Relaxed structures from a DFT study of interstitial H near the interface of ZrO2/SiO2 on Si(001)

They can include metastable forms and reference structures, such as a clean host or a free molecule. Learned potentials proposed many of the starting structures, and made any amorphous part.

A periodic cell (H5O130Si122Zr33, charge +1), relaxed in r2SCAN:
290
Lattice="10.8885 0 0 0 10.8885 0 1.0815 -0.3679 38.1182" pbc="T T T"
O 2.866 2.749 0.176
O 8.329 8.137 0.237
Si 4.053 3.869 0.279
Si 9.475 9.29 0.27
Si 1.603 1.748 0.418
Si 2.02 7.06 0.375
Si 4.115 9.402 0.419
Si 7.212 6.989 0.501
Si 7.53 1.822 0.558
Si 9.202 3.603 0.602
Si 0.262 8.167 1.542
Si 2.839 0.067 1.618
Si 8.503 0.051 1.712
Si 5.69 2.792 1.653
Si 3.062 5.481 1.716
Si 5.644 8.212 1.75
Si 8.323 5.401 1.8
Si 0.113 2.782 1.859
Si 4.286 1.391 2.981
Si 9.803 6.815 2.99
Si 1.544 9.546 3.006
Si 7.044 9.611 3.032
Si 1.595 4.172 3.054
Si 4.358 6.82 3.14
Si 9.796 1.315 3.205
Si 6.94 4.117 3.157
Si 8.429 8.216 4.34
Si 5.639 0.04 4.394
Si 8.349 2.722 4.447
Si 2.94 2.75 4.382
Si 0.263 5.518 4.414
Si 2.929 8.205 4.396
Si 0.271 -0.033 4.501
Si 5.66 5.469 4.541
Si 9.806 4.084 5.73
Si 1.617 1.385 5.805
Si 6.998 1.364 5.8
Si 4.25 4.099 5.816
Si 1.589 6.86 5.796
Si 7.05 6.909 5.759
Si 9.747 9.52 5.805
Si 4.297 9.553 5.782
Si 8.639 5.693 6.964
Si 8.366 -0.003 7.139
Si 5.578 2.675 7.134
Si 2.947 0.015 7.177
Si 0.225 2.734 7.164
Si 2.909 5.477 7.16
Si 0.237 8.194 7.17
Si 5.668 8.203 7.169
H 7.714 4.744 7.851
Si 9.717 1.359 8.5
Si 1.568 4.118 8.524
Si 4.292 6.811 8.515
Si 1.58 9.541 8.538
Si 7.03 9.554 8.537
Si 4.286 1.353 8.576
Si 9.805 6.871 8.6
Si 6.757 3.846 8.758
Si 5.687 0.011 9.915
Si 11.051 -0.021 9.869
Si 2.94 2.779 9.883
Si 11.102 5.431 9.927
Si 2.948 8.175 9.894
Si 8.356 8.185 9.921
Si 8.36 2.641 9.956
Si 5.587 5.466 9.961
Si 1.551 1.375 11.124
Si 9.673 4.09 11.25
Si 4.346 9.525 11.246
Si 1.581 6.815 11.264
Si 6.996 6.81 11.281
Si 9.701 9.534 11.316
Si 7.007 1.316 11.373
Si 4.278 4.086 11.355
Si 2.96 0.079 12.451
Si 11.048 2.65 12.485
Si 8.331 5.452 12.643
Si 11.104 8.167 12.625
Si 5.666 2.716 12.724
Si 2.939 5.51 12.676
Si 5.672 8.174 12.684
Si 8.323 -0.065 12.771
Si 1.508 4.032 13.775
Si 1.661 9.601 13.793
Si 4.265 1.299 13.992
Si 9.774 1.319 13.986
Si 9.728 6.813 13.988
Si 6.999 4.108 14.094
Si 4.246 6.911 14.102
Si 6.988 9.464 14.223
Si 2.612 2.509 15.129
Si 10.926 5.179 15.139
Si 0.547 0.171 15.219
Si 8.715 2.956 15.257
Si 3.264 8.762 15.275
Si 5.08 10.389 15.305
Si 5.832 5.754 15.377
Si 8.231 7.834 15.523
O 1.556 1.378 15.659
O 9.827 4.082 15.726
O 7.056 6.743 15.809
H 0.838 5.81 16.209
O 3.045 3.33 16.455
O 8.167 2.178 16.578
O 11.183 10.223 16.604
H 5.359 -0.064 16.702
O 2.467 8.625 16.726
O 5.081 5.416 16.776
O 8.901 8.1 16.996
Si 1.269 9.344 17.588
O 6.471 3.574 17.915
Si 2.575 3.379 18.011
O 10.013 5.912 18.014
Si 7.846 2.73 18.075
O 1.053 3.982 18.107
Si 5.298 4.655 18.184
Si 9.769 7.499 18.25
O 11.211 8.233 18.273
O 9.218 3.479 18.547
O 2.653 1.89 18.602
O 3.814 4.202 18.688
Si 10.492 4.504 18.692
O 1.966 10.253 18.721
O 7.421 1.533 19.04
O 5.925 5.586 19.345
Si 2.059 0.748 19.568
O 8.98 7.74 19.665
O 11.448 1.249 19.946
O 6.632 10.104 20.029
Si 7.519 0.561 20.317
O 10.734 4.771 20.255
O 9.114 0.257 20.476
O 2.945 0.562 20.898
Si 6.379 5.21 20.861
Si 10.376 1.022 21.114
O 7.831 4.561 21.105
Si 9.193 8.013 21.262
Zr 5.961 8.828 21.374
O 5.301 4.156 21.494
O 6.362 6.676 21.567
O 10.394 8.96 21.574
O 7.077 1.217 21.715
O 3.264 5.748 21.739
O 10.019 2.415 21.926
Zr 9.722 4.471 21.877
O 4.113 8.232 21.951
O 9.326 6.613 22.123
O 7.859 8.613 22.079
O 2.871 3.133 22.205
O 1.525 7.646 22.244
Si 3.909 4.356 22.26
O 11.018 0.275 22.404
Si 3.004 7.166 22.459
O 5.317 10.327 22.645
Zr 3.176 1.017 22.825
O 11.306 4.813 23.203
Zr 0.669 9.212 23.185
Zr 7.584 6.651 23.401
O 2.557 9.949 23.361
Zr 6.586 0.861 23.621
O 4.901 1.973 23.684
O 1.613 1.797 23.81
O 3.865 4.581 23.916
O 6.47 5.023 23.919
Zr 10.43 1.53 24.046
O 8.863 4.875 23.997
O 8.414 2.004 24.083
O 3.335 7.191 24.127
O 5.878 7.633 24.114
Zr 1.858 3.819 24.223
Zr 4.417 9.203 24.224
Zr 10.428 6.017 24.825
O 11.46 7.829 24.772
O 10.636 10.598 24.837
O 8.73 7.464 24.866
O 6.242 10.144 24.963
Zr 7.524 3.627 25.136
Zr 5.028 5.94 25.084
O 3.723 0.309 25.167
O 10.989 3.09 25.331
O 6.595 1.676 25.647
O 1.384 5.463 25.561
Zr 4.544 2.211 25.836
O 2.713 3.022 25.987
O 5.596 4.018 26.047
Zr 2.133 7.304 26.131
O 3.723 8.745 26.138
O 6.704 6.273 26.435
O 3.759 6.017 26.637
O 8.592 9.77 26.62
O 9.78 5.996 26.706
Zr 6.793 -0.231 26.862
Zr 8.296 7.595 26.881
Zr 10.512 10.409 26.911
O 1.474 0.786 26.995
O 8.004 3.748 27.043
O 1.289 9.125 27.002
Zr 3.035 10.461 27.023
O 9.928 1.464 27.138
Zr 0.938 2.737 27.238
O 4.722 0.873 27.467
O 6.481 8.821 27.692
Zr 6.503 4.909 28.019
O 9.983 7.964 28.125
O 1.865 6.845 28.189
O 7.28 1.12 28.323
O 10.401 3.929 28.331
O 2.258 3.749 28.45
Zr 8.903 2.481 28.548
O 4.909 3.648 28.581
Zr 3.357 5.463 28.637
O 8.028 6.19 28.681
Zr 9.967 5.88 28.884
O 5.21 6.382 28.996
O 2.819 9.652 29.001
O 10.618 10.344 29.029
Zr 0.849 8.526 29.127
Zr 5.61 1.86 29.358
O 0.869 1.881 29.527
Zr 5.785 8.323 29.547
O 7.303 3.46 29.562
O 5.411 10.491 29.829
O 3.716 1.496 30.036
O 11.042 6.982 30.283
Zr 2.334 2.957 30.365
O 9.236 1.856 30.465
O 2.858 5.112 30.531
O 7.402 8.215 30.557
Zr 3.587 10.346 30.683
Zr 10.885 0.489 30.766
O 9.555 4.653 30.92
O 0.984 9.387 31.048
O 4.435 8.474 31.088
O 5.851 2.487 31.424
Zr 7.923 3.246 31.576
O 1.95 0.895 31.794
O 1.054 3.685 31.869
Si 10.581 4.516 32.15
Si 7.706 8.421 32.129
O 3.524 3.394 32.237
O 7.074 4.95 32.258
Zr 11.171 7.907 32.322
O 9.171 7.879 32.416
O 9.873 0.063 32.476
O 2.42 7.225 32.451
O 7.436 9.966 32.508
Zr 2.526 5.19 32.649
Si 4.838 2.601 32.694
O 7.82 1.717 32.844
O 11.226 5.84 32.8
O 3.19 9.854 32.898
O 6.513 7.597 32.956
Si 8.4 0.244 33.117
O 4.26 1.132 33.099
Si 2.744 0.497 33.176
O 4.738 5.945 33.175
Zr 4.081 7.98 33.168
O 9.768 3.617 33.274
Si 6.384 5.947 33.289
O 5.449 3.32 34.032
O 11.214 8.733 34.142
O 1.923 0.798 34.503
O 2.406 5.211 34.624
O 8.262 0.065 34.746
O 7.201 5.837 34.702
Si 9.988 3.454 34.921
O 3.406 7.623 35.034
O 11.51 2.898 35.283
O 8.798 2.521 35.462
O 3.491 2.555 35.536
O 9.648 4.922 35.502
O 9.26 7.481 35.452
Si 1.959 1.971 35.627
Si 5.119 2.804 35.552
Si 2.428 6.462 35.642
Si 10.757 8.151 35.562
Si 7.816 1.253 35.742
O 6.203 1.579 35.722
Si 8.494 6.069 35.663
O 11.818 6.999 35.968
O 5.449 3.813 36.802
O 10.803 9.247 36.801
O 1.871 1.278 37.1
O 2.87 5.884 37.106
O 7.868 6.012 37.17
O 8.159 0.791 37.25
H 5.856 9.609 37.336
H 10.791 3.677 37.408
O 4.115 7.899 38.066

A periodic cell (H5O130Si122Zr33, charge -1), relaxed in r2SCAN:
290
Lattice="10.8885 0 0 0 10.8885 0 1.0815 -0.3679 38.1182" pbc="T T T"
O 2.858 2.736 0.132
O 8.323 8.116 0.195
Si 4.036 3.862 0.305
Si 9.461 9.278 0.298
Si 1.599 1.739 0.435
Si 2.005 7.05 0.407
Si 4.103 9.382 0.432
Si 7.202 6.981 0.522
Si 7.513 1.807 0.593
Si 9.184 3.584 0.625
Si 2.83 0.05 1.625
Si 0.248 8.156 1.567
Si 8.481 0.03 1.743
Si 5.676 2.791 1.671
Si 3.03 5.465 1.746
Si 8.31 5.392 1.815
Si 5.634 8.204 1.768
Si 0.106 2.771 1.871
Si 4.272 1.382 2.985
Si 9.787 6.801 3.014
Si 1.535 9.539 3.026
Si 1.563 4.158 3.098
Si 7.037 9.579 3.076
Si 9.787 1.305 3.221
Si 6.925 4.116 3.183
Si 4.347 6.808 3.154
Si 5.631 0.043 4.403
Si 2.939 2.738 4.394
Si 2.917 8.196 4.417
Si 8.409 8.166 4.389
Si 0.259 -0.043 4.523
Si 8.35 2.717 4.471
Si 0.211 5.496 4.46
Si 5.645 5.477 4.566
Si 1.61 1.381 5.817
Si 6.981 1.371 5.817
Si 4.248 4.087 5.824
Si 9.735 4.102 5.812
Si 1.549 6.859 5.808
Si 7.058 6.85 5.831
Si 9.735 9.504 5.822
Si 4.281 9.575 5.788
Si 8.371 0.007 7.143
Si 2.872 5.46 7.133
Si 5.682 8.245 7.135
Si 2.942 0.026 7.196
Si 0.215 2.73 7.163
Si 5.634 2.744 7.168
Si 8.386 5.463 7.193
Si 0.206 8.178 7.198
H 5.523 5.613 7.449
Si 4.49 6.626 8.352
Si 9.73 1.358 8.514
Si 1.557 4.118 8.526
Si 6.978 4.113 8.521
Si 1.598 9.508 8.55
Si 7.034 9.564 8.536
Si 4.323 1.38 8.553
Si 9.751 6.809 8.566
Si 3.032 8.1 9.791
Si 5.694 0.025 9.909
Si 11.072 -0.029 9.855
Si 8.349 2.711 9.861
Si 2.965 2.79 9.871
Si 11.107 5.451 9.925
Si 8.367 8.175 9.909
Si 5.675 5.421 9.971
Si 1.572 1.377 11.105
Si 9.688 4.08 11.222
Si 1.621 6.844 11.22
Si 4.338 9.506 11.198
Si 7.04 1.362 11.314
Si 4.32 4.093 11.343
Si 7.005 6.819 11.29
Si 9.714 9.534 11.298
Si 2.983 0.073 12.423
Si 11.068 2.658 12.464
Si 2.958 5.519 12.639
Si 8.364 5.46 12.623
Si 11.128 8.166 12.601
Si 8.335 -0.037 12.729
Si 5.687 2.713 12.706
Si 5.678 8.194 12.665
Si 1.533 4.04 13.752
Si 1.677 9.606 13.776
Si 4.286 1.296 13.969
Si 9.791 1.328 13.963
Si 9.755 6.817 13.977
Si 7.024 4.119 14.068
Si 4.259 6.915 14.079
Si 7.003 9.486 14.194
Si 2.633 2.51 15.098
Si 10.95 5.18 15.12
Si 0.567 0.186 15.193
Si 8.74 2.974 15.231
Si 5.859 5.766 15.344
Si 3.283 8.764 15.253
Si 5.094 10.391 15.289
Si 8.242 7.846 15.49
O 1.575 1.389 15.664
O 9.854 4.086 15.746
O 7.066 6.762 15.821
H 0.856 5.797 16.208
O 3.067 3.322 16.447
O 8.183 2.204 16.571
O 11.2 10.247 16.6
H 5.356 -0.064 16.694
O 2.486 8.633 16.725
O 5.118 5.406 16.761
O 8.905 8.11 16.991
Si 1.284 9.355 17.559
Si 2.596 3.385 17.987
O 6.485 3.568 17.977
O 10.027 5.927 18.035
Si 7.871 2.736 18.059
O 1.073 3.985 18.119
Si 5.31 4.662 18.165
Si 9.781 7.52 18.225
O 11.221 8.255 18.275
O 2.671 1.906 18.619
O 9.233 3.486 18.569
O 3.827 4.212 18.682
Si 10.51 4.511 18.675
O 1.972 10.255 18.723
O 7.476 1.522 19.031
O 5.92 5.601 19.345
Si 2.064 0.752 19.549
O 8.999 7.756 19.665
O 11.453 1.254 19.944
O 6.645 10.112 20.036
Si 7.537 0.569 20.313
O 10.747 4.769 20.253
O 9.122 0.246 20.521
Si 6.374 5.211 20.85
O 2.941 0.567 20.898
Si 10.395 1.024 21.117
O 7.827 4.572 21.122
Si 9.197 8.013 21.256
Zr 5.967 8.822 21.354
O 5.3 4.156 21.496
O 6.351 6.672 21.574
O 10.382 8.967 21.613
O 7.073 1.232 21.706
O 3.264 5.754 21.744
O 10.032 2.413 21.939
Zr 9.731 4.475 21.855
O 4.12 8.236 21.972
O 9.333 6.614 22.125
O 7.853 8.602 22.074
O 2.864 3.14 22.207
Si 3.907 4.358 22.257
O 1.529 7.653 22.252
O 11.058 0.285 22.406
Si 3.007 7.17 22.466
O 5.335 10.318 22.638
Zr 3.167 1.019 22.81
O 11.305 4.814 23.207
Zr 0.675 9.22 23.196
Zr 7.585 6.64 23.39
O 2.568 9.953 23.369
Zr 6.588 0.864 23.607
O 4.897 1.967 23.676
O 1.623 1.804 23.824
O 3.868 4.58 23.916
O 6.47 5.016 23.925
Zr 10.437 1.538 24.041
O 8.863 4.876 24.005
O 8.418 2.001 24.084
O 3.336 7.189 24.134
O 5.883 7.624 24.127
Zr 1.86 3.825 24.226
Zr 4.429 9.201 24.219
Zr 10.427 6.021 24.822
O 11.46 7.834 24.781
O 10.636 10.604 24.837
O 8.725 7.462 24.863
O 6.25 10.146 24.959
Zr 7.528 3.626 25.137
Zr 5.031 5.937 25.089
O 3.732 0.308 25.178
O 10.991 3.089 25.336
O 6.594 1.678 25.641
O 1.383 5.467 25.563
Zr 4.543 2.207 25.829
O 2.717 3.027 25.993
O 5.599 4.016 26.054
Zr 2.137 7.305 26.135
O 3.726 8.746 26.138
O 6.704 6.275 26.442
O 3.76 6.016 26.639
O 8.596 9.771 26.621
O 9.781 6.001 26.705
Zr 6.797 -0.224 26.858
Zr 8.298 7.594 26.879
Zr 10.516 10.41 26.915
O 1.479 0.786 26.995
O 8.007 3.75 27.045
O 1.294 9.127 27.006
Zr 3.041 10.46 27.028
O 9.931 1.463 27.145
Zr 0.942 2.737 27.245
O 4.726 0.879 27.47
O 6.476 8.834 27.692
Zr 6.506 4.909 28.024
O 9.985 7.968 28.125
O 1.874 6.852 28.192
O 7.282 1.126 28.322
O 10.404 3.934 28.329
O 2.259 3.753 28.451
Zr 8.907 2.485 28.556
O 4.91 3.66 28.592
Zr 3.363 5.464 28.646
O 8.03 6.194 28.682
Zr 9.969 5.883 28.89
O 5.214 6.389 28.997
O 2.823 9.66 29.009
O 10.62 10.346 29.03
Zr 0.849 8.527 29.136
Zr 5.612 1.865 29.367
O 0.87 1.884 29.523
O 7.307 3.464 29.563
Zr 5.778 8.333 29.551
O 5.417 10.507 29.841
O 3.713 1.504 30.03
O 11.048 6.979 30.277
Zr 2.331 2.963 30.372
O 9.242 1.86 30.464
O 2.859 5.113 30.532
O 7.395 8.218 30.555
Zr 3.591 10.357 30.695
Zr 10.886 0.491 30.774
O 9.556 4.66 30.915
O 4.433 8.484 31.086
O 0.974 9.389 31.053
O 5.844 2.502 31.423
Zr 7.922 3.254 31.589
O 1.947 0.897 31.79
O 1.048 3.687 31.868
Si 7.704 8.418 32.13
O 3.518 3.394 32.238
Si 10.575 4.519 32.153
O 7.066 4.958 32.25
Zr 11.172 7.914 32.349
O 9.171 7.874 32.398
O 9.868 0.07 32.474
O 2.418 7.227 32.451
O 7.44 9.964 32.505
Si 4.835 2.605 32.703
Zr 2.523 5.191 32.667
O 7.81 1.711 32.823
O 11.224 5.843 32.799
O 3.179 9.855 32.895
O 6.51 7.599 32.954
Si 8.395 0.245 33.126
O 4.258 1.124 33.071
Si 2.738 0.5 33.18
O 4.734 5.949 33.172
Zr 4.073 7.98 33.19
O 9.753 3.621 33.266
Si 6.382 5.948 33.296
O 5.443 3.318 34.036
O 11.19 8.746 34.147
O 1.913 0.8 34.498
O 2.411 5.218 34.624
O 8.249 0.071 34.745
O 7.196 5.835 34.7
Si 9.978 3.454 34.929
O 3.395 7.621 35.03
O 11.504 2.897 35.257
O 8.78 2.519 35.436
O 9.245 7.482 35.43
O 3.48 2.555 35.502
O 9.638 4.928 35.486
Si 1.951 1.968 35.639
Si 5.109 2.807 35.572
Si 10.736 8.159 35.581
O 6.193 1.576 35.71
Si 8.483 6.071 35.682
Si 2.417 6.461 35.665
Si 7.806 1.252 35.763
O 11.8 6.992 35.93
O 5.436 3.816 36.807
O 10.797 9.242 36.811
O 1.865 1.274 37.095
O 2.846 5.885 37.115
O 7.855 6.009 37.172
O 8.16 0.793 37.254
H 5.831 9.581 37.334
H 10.741 3.628 37.405
O 4.112 7.87 38.059

A periodic cell (H5O130Si122Zr33, charge -1), relaxed in r2SCAN:
290
Lattice="10.8885 0 0 0 10.8885 0 1.0815 -0.3679 38.1182" pbc="T T T"
O 2.861 2.733 0.133
O 8.326 8.109 0.195
Si 4.043 3.856 0.308
Si 9.464 9.271 0.3
Si 1.603 1.736 0.439
Si 2.012 7.05 0.406
Si 4.105 9.385 0.439
Si 7.204 6.976 0.523
Si 7.518 1.799 0.59
Si 9.187 3.579 0.624
Si 2.83 0.05 1.639
Si 0.256 8.153 1.566
Si 8.484 0.024 1.743
Si 5.678 2.77 1.669
Si 3.035 5.462 1.745
Si 8.314 5.386 1.815
Si 5.636 8.2 1.767
Si 0.11 2.766 1.873
Si 4.284 1.367 3.008
Si 9.802 6.793 3.01
Si 1.545 9.527 3.034
Si 1.567 4.157 3.098
Si 7.029 9.585 3.073
Si 9.792 1.297 3.219
Si 6.933 4.093 3.17
Si 4.339 6.814 3.154
Si 5.608 0 4.436
Si 2.938 2.736 4.403
Si 2.945 8.217 4.438
Si 8.418 8.173 4.36
Si 8.359 2.71 4.467
Si 0.216 5.487 4.468
Si 5.649 5.463 4.532
Si 0.265 10.837 4.521
Si 1.623 1.363 5.821
Si 6.977 1.365 5.795
Si 4.258 4.09 5.827
Si 9.738 4.093 5.819
Si 7.093 6.818 5.763
Si 1.572 6.856 5.795
Si 9.733 9.498 5.818
Si 4.365 9.469 5.877
Si 8.363 0.015 7.134
Si 2.976 -0.003 7.169
Si 0.224 2.723 7.151
Si 5.641 2.731 7.165
Si 2.893 5.474 7.155
Si 8.377 5.472 7.194
Si 0.209 8.161 7.188
Si 5.848 8.004 7.343
H 6.85 6.978 8.285
Si 4.302 1.387 8.545
Si 9.72 1.369 8.501
Si 1.556 4.115 8.518
Si 6.993 4.096 8.523
Si 1.564 9.546 8.52
Si 4.24 6.793 8.55
Si 9.737 6.82 8.562
Si 7.049 9.599 8.562
Si 11.05 -0.016 9.86
Si 5.686 0.053 9.9
Si 8.34 2.713 9.872
Si 2.954 2.793 9.867
Si 5.641 5.456 9.888
Si 11.095 5.454 9.906
Si 2.92 8.191 9.889
Si 8.363 8.188 9.905
Si 1.558 1.387 11.101
Si 9.677 4.093 11.22
Si 6.982 6.826 11.248
Si 4.349 9.541 11.22
Si 7.025 1.372 11.326
Si 4.325 4.107 11.31
Si 1.573 6.826 11.259
Si 9.706 9.533 11.306
Si 2.965 0.091 12.432
Si 11.056 2.666 12.462
Si 2.962 5.514 12.637
Si 8.332 5.473 12.605
Si 11.107 8.181 12.627
Si 8.33 -0.031 12.73
Si 5.674 2.733 12.703
Si 5.676 8.187 12.663
Si 1.523 4.047 13.75
Si 1.671 9.614 13.787
Si 4.277 1.312 13.971
Si 9.781 1.336 13.965
Si 9.725 6.821 13.974
Si 7.013 4.13 14.068
Si 4.25 6.921 14.08
Si 6.996 9.493 14.189
Si 2.619 2.519 15.101
Si 10.933 5.19 15.112
Si 0.557 0.194 15.199
Si 8.728 2.982 15.229
Si 5.849 5.774 15.347
Si 3.278 8.773 15.257
Si 5.089 10.402 15.285
Si 8.229 7.855 15.494
O 1.564 1.399 15.669
O 9.844 4.093 15.743
O 7.048 6.778 15.829
H 0.835 5.817 16.196
O 3.059 3.333 16.447
O 8.17 2.213 16.569
O 11.192 10.254 16.605
H 5.36 -0.055 16.689
O 2.481 8.641 16.729
O 5.111 5.407 16.763
O 8.899 8.118 16.991
Si 1.278 9.362 17.563
Si 2.587 3.393 17.987
O 6.473 3.567 17.983
O 10.019 5.933 18.034
Si 7.862 2.74 18.06
O 1.064 3.992 18.115
Si 5.302 4.665 18.169
Si 9.774 7.526 18.226
O 11.215 8.26 18.275
O 2.663 1.913 18.616
O 9.225 3.492 18.565
O 3.817 4.219 18.684
Si 10.502 4.517 18.674
O 1.967 10.261 18.726
O 7.476 1.522 19.029
O 5.915 5.605 19.347
Si 2.061 0.759 19.55
O 8.993 7.762 19.666
O 11.45 1.261 19.947
O 6.643 10.114 20.037
Si 7.535 0.572 20.314
O 10.741 4.772 20.252
O 9.12 0.249 20.522
O 2.94 0.574 20.897
Si 6.373 5.214 20.85
Si 10.392 1.027 21.119
O 7.827 4.574 21.12
Si 9.195 8.017 21.257
Zr 5.967 8.826 21.357
O 5.299 4.16 21.496
O 6.353 6.676 21.575
O 10.383 8.969 21.612
O 7.071 1.236 21.707
O 3.264 5.756 21.744
O 10.029 2.416 21.941
Zr 9.729 4.478 21.857
O 4.119 8.239 21.971
O 9.331 6.617 22.124
O 7.853 8.607 22.077
O 2.865 3.143 22.208
Si 3.907 4.362 22.258
O 1.529 7.655 22.253
O 11.055 0.287 22.407
Si 3.007 7.173 22.466
O 5.332 10.322 22.64
Zr 3.169 1.022 22.811
O 11.306 4.816 23.208
Zr 0.674 9.222 23.197
Zr 7.585 6.644 23.393
O 2.567 9.956 23.369
Zr 6.587 0.867 23.608
O 4.898 1.97 23.678
O 1.622 1.805 23.824
O 3.868 4.584 23.916
O 6.471 5.019 23.924
Zr 10.437 1.539 24.045
O 8.864 4.878 24.005
O 8.418 2.002 24.085
O 3.337 7.192 24.134
O 5.883 7.627 24.127
Zr 1.861 3.826 24.227
Zr 4.429 9.205 24.221
Zr 10.428 6.023 24.824
O 11.461 7.836 24.781
O 10.637 10.605 24.839
O 8.727 7.464 24.865
O 6.251 10.148 24.959
Zr 7.528 3.628 25.137
Zr 5.032 5.939 25.089
O 3.733 0.308 25.178
O 10.992 3.091 25.337
O 6.595 1.679 25.642
O 1.385 5.468 25.563
Zr 4.544 2.208 25.833
O 2.718 3.028 25.993
O 5.599 4.017 26.052
Zr 2.139 7.306 26.136
O 3.728 8.747 26.14
O 6.706 6.274 26.441
O 3.761 6.017 26.639
O 8.598 9.771 26.622
O 9.783 6.001 26.706
Zr 6.799 -0.224 26.859
Zr 8.3 7.595 26.881
Zr 10.518 10.41 26.917
O 1.481 0.786 26.995
O 8.009 3.75 27.044
O 1.296 9.127 27.008
Zr 3.043 10.46 27.031
O 9.933 1.464 27.145
Zr 0.944 2.737 27.247
O 4.729 0.877 27.471
O 6.478 8.833 27.692
Zr 6.508 4.909 28.025
O 9.987 7.968 28.127
O 1.876 6.852 28.193
O 7.285 1.126 28.322
O 10.406 3.934 28.329
O 2.262 3.753 28.451
Zr 8.91 2.485 28.556
O 4.913 3.657 28.589
Zr 3.365 5.464 28.646
O 8.032 6.194 28.682
Zr 9.971 5.883 28.892
O 5.216 6.388 28.996
O 2.825 9.661 29.011
O 10.622 10.346 29.03
Zr 0.851 8.527 29.138
Zr 5.616 1.864 29.369
O 0.873 1.884 29.522
O 7.31 3.464 29.564
Zr 5.781 8.331 29.551
O 5.42 10.506 29.841
O 3.717 1.503 30.03
O 11.051 6.978 30.278
Zr 2.335 2.962 30.372
O 9.245 1.86 30.464
O 2.864 5.111 30.532
O 7.398 8.213 30.554
Zr 3.596 10.357 30.696
Zr 10.89 0.491 30.774
O 9.56 4.659 30.915
O 4.436 8.482 31.085
O 0.975 9.388 31.054
O 5.847 2.501 31.424
Zr 7.925 3.253 31.59
O 1.95 0.896 31.79
O 1.051 3.687 31.867
Si 7.707 8.416 32.129
O 3.521 3.392 32.239
Si 10.578 4.517 32.154
O 7.069 4.957 32.25
O 9.174 7.872 32.398
Zr 11.175 7.912 32.351
O 9.87 0.068 32.473
O 2.421 7.225 32.45
O 7.442 9.962 32.5
Si 4.838 2.604 32.704
Zr 2.527 5.189 32.668
O 7.813 1.709 32.821
O 11.227 5.841 32.8
O 3.182 9.853 32.893
O 6.513 7.597 32.955
Si 8.397 0.242 33.123
O 4.261 1.121 33.069
Si 2.741 0.498 33.18
O 4.738 5.947 33.171
Zr 4.077 7.979 33.19
O 9.757 3.618 33.265
Si 6.385 5.946 33.297
O 5.448 3.315 34.037
O 11.192 8.744 34.148
O 1.917 0.796 34.499
O 2.416 5.216 34.624
O 8.252 0.066 34.741
O 7.199 5.832 34.7
Si 9.983 3.449 34.929
O 3.398 7.62 35.028
O 11.509 2.893 35.257
O 8.785 2.513 35.433
O 9.248 7.477 35.43
O 3.485 2.55 35.503
O 9.641 4.923 35.485
Si 1.956 1.964 35.641
Si 5.115 2.802 35.574
Si 10.739 8.155 35.583
O 6.198 1.571 35.71
Si 8.486 6.066 35.683
Si 2.421 6.459 35.665
Si 7.812 1.246 35.761
O 11.803 6.988 35.927
O 5.442 3.81 36.809
O 10.8 9.236 36.812
O 1.871 1.269 37.096
O 2.853 5.885 37.113
O 8.171 0.783 37.25
O 7.858 6.003 37.172
H 5.831 9.591 37.343
H 10.747 3.623 37.406
O 4.116 7.874 38.059
